Relaxed surfaces of YCaMnC2 (Pnma)

Miller indices refer to the conventional cell with roughly a = 6.5 Å, b = 5.1 Å, c = 9.9 Å. A slab's termination, or an adsorbate's site, needn't be the most stable one. Unless it was free, the lattice is the bulk crystal's, which may come from another functional.

A (011) slab (48 C, 24 Ca, 24 Mn and 24 Y atoms), relaxed in r2SCAN:
120
Lattice="12.4792 0 0 -6.2118 11.3184 0 0 0 28.6107" pbc="T T F"
Ca 4.134 1.595 7.662
Ca 10.374 1.595 7.662
Ca -0.888 7.214 7.656
Ca 5.351 7.215 7.656
C -1.875 5.284 8.703
C 4.365 5.284 8.702
C -1.199 10.935 8.684
C 5.041 10.935 8.683
Y 2.007 4.699 8.981
Y 8.247 4.699 8.981
Y -5.087 10.345 8.995
Y 1.152 10.345 8.995
Mn -1.374 3.774 9.369
Mn 4.866 3.774 9.369
Mn -1.714 9.427 9.362
Mn 4.525 9.427 9.362
C 3.377 2.766 9.738
C 9.617 2.766 9.738
C 0.259 2.92 9.655
C 6.498 2.92 9.655
C -3.357 8.584 9.688
C 2.883 8.584 9.688
C -0.222 8.421 9.757
C 6.018 8.421 9.757
Mn 1.722 1.907 10.114
Mn 7.962 1.907 10.114
Mn 1.426 7.586 10.173
Mn 7.666 7.586 10.173
Y 5.081 1.089 10.7
Y 11.321 1.089 10.7
Y -1.935 6.755 10.702
Y 4.305 6.755 10.702
C 1.248 0.404 10.988
C 7.488 0.404 10.988
C 1.885 6.052 10.987
C 8.125 6.052 10.987
Ca 0.231 4.25 11.896
Ca 6.47 4.25 11.896
Ca -3.324 9.906 11.898
Ca 2.916 9.906 11.898
Ca 3.348 3.678 12.15
Ca 9.588 3.678 12.15
Ca -0.205 9.349 12.167
Ca 6.034 9.349 12.167
C 4.996 1.877 13.098
C 11.236 1.877 13.098
C -1.851 7.538 13.108
C 4.388 7.538 13.108
Y 1.155 1.187 13.429
Y 7.395 1.187 13.429
Y 1.929 6.846 13.42
Y 8.169 6.846 13.42
Mn 4.524 0.365 13.862
Mn 10.764 0.365 13.862
Mn -1.425 6.009 13.855
Mn 4.814 6.009 13.855
C 3.354 5.022 14.331
C 9.594 5.022 14.331
C 0.23 5.175 14.265
C 6.469 5.175 14.265
C -0.202 10.684 14.345
C 6.038 10.684 14.345
C -3.327 10.837 14.28
C 2.913 10.837 14.28
Mn 1.715 4.175 14.749
Mn 7.955 4.175 14.749
Mn -4.786 9.85 14.756
Mn 1.453 9.85 14.756
Y -1.155 3.354 15.182
Y 5.084 3.354 15.182
Y -1.901 9.013 15.191
Y 4.338 9.013 15.191
C 1.243 2.663 15.513
C 7.483 2.663 15.513
C -4.361 8.321 15.503
C 1.879 8.321 15.503
Ca 0.233 6.51 16.443
Ca 6.473 6.51 16.443
Ca 2.891 0.863 16.461
Ca 9.131 0.863 16.461
Ca 6.009 0.291 16.715
Ca 12.249 0.291 16.715
Ca -2.888 5.953 16.712
Ca 3.352 5.953 16.712
C -1.248 4.137 17.622
C 4.991 4.137 17.622
C -1.857 9.807 17.624
C 4.382 9.807 17.624
Y 1.159 3.451 17.911
Y 7.398 3.452 17.911
Y -4.277 9.104 17.909
Y 1.963 9.104 17.909
Mn -1.398 8.273 18.438
Mn 4.841 8.273 18.438
Mn 4.517 2.633 18.497
Mn 10.757 2.633 18.497
C 2.862 1.775 18.873
C 9.102 1.775 18.873
C -2.855 7.276 18.923
C 3.385 7.276 18.923
C 0.25 7.438 18.854
C 6.489 7.438 18.854
C -0.259 1.621 18.956
C 5.981 1.621 18.956
Mn 1.374 0.766 19.242
Mn 7.613 0.766 19.242
Mn 1.742 6.432 19.249
Mn 7.982 6.432 19.249
Y -1.124 5.514 19.616
Y 5.115 5.514 19.616
Y -1.979 11.16 19.63
Y 4.26 11.16 19.63
C 1.227 4.924 19.927
C 7.466 4.924 19.927
C -4.337 10.575 19.908
C 1.902 10.575 19.908
Ca 2.105 2.946 20.949
Ca 8.345 2.946 20.949
Ca 0.916 8.644 20.955
Ca 7.156 8.645 20.955

A (101) slab (16 C, 8 Ca, 8 Mn and 8 Y atoms), relaxed in r2SCAN with the first 20 atoms held:
40
Lattice="5.0692 0 0 0 11.9034 0 0 0 25.0606" pbc="T T F"
Y 3.802 1.548 10.589
Mn 1.267 6.437 10.55
C 1.267 1.843 10.847
C 1.267 8.122 11.043
C 3.802 10.966 11.057
Y 3.802 8.508 11.151
Ca 1.267 11.158 11.189
C 1.267 4.769 11.449
Ca 3.802 4.991 11.555
Mn 1.267 3.067 12.106
Mn 3.802 10.884 12.955
Ca 1.267 8.96 13.505
C 3.802 9.182 13.612
Ca 3.802 2.793 13.871
Y 1.267 5.443 13.91
C 1.267 2.985 14.003
C 3.802 5.829 14.018
C 3.802 0.204 14.214
Y 1.267 0.5 14.472
Mn 3.802 7.514 14.511
Mn 3.802 2.253 7.692
Ca 1.267 0.489 7.959
C 3.802 0.494 8.309
Ca 3.802 6.114 8.319
Y 1.267 8.693 8.679
C 3.802 9.051 8.718
C 1.267 6.264 8.841
C 3.802 3.556 8.903
Y 1.267 3.766 9.186
Mn 3.802 10.766 9.187
Mn 1.267 3.184 15.873
Y 3.802 10.185 15.875
C 3.802 7.687 16.219
C 1.267 10.395 16.158
C 1.267 4.899 16.343
Y 3.802 5.257 16.381
Ca 1.267 7.838 16.742
C 1.267 1.554 16.752
Ca 3.802 1.559 17.103
Mn 1.267 11.698 17.369
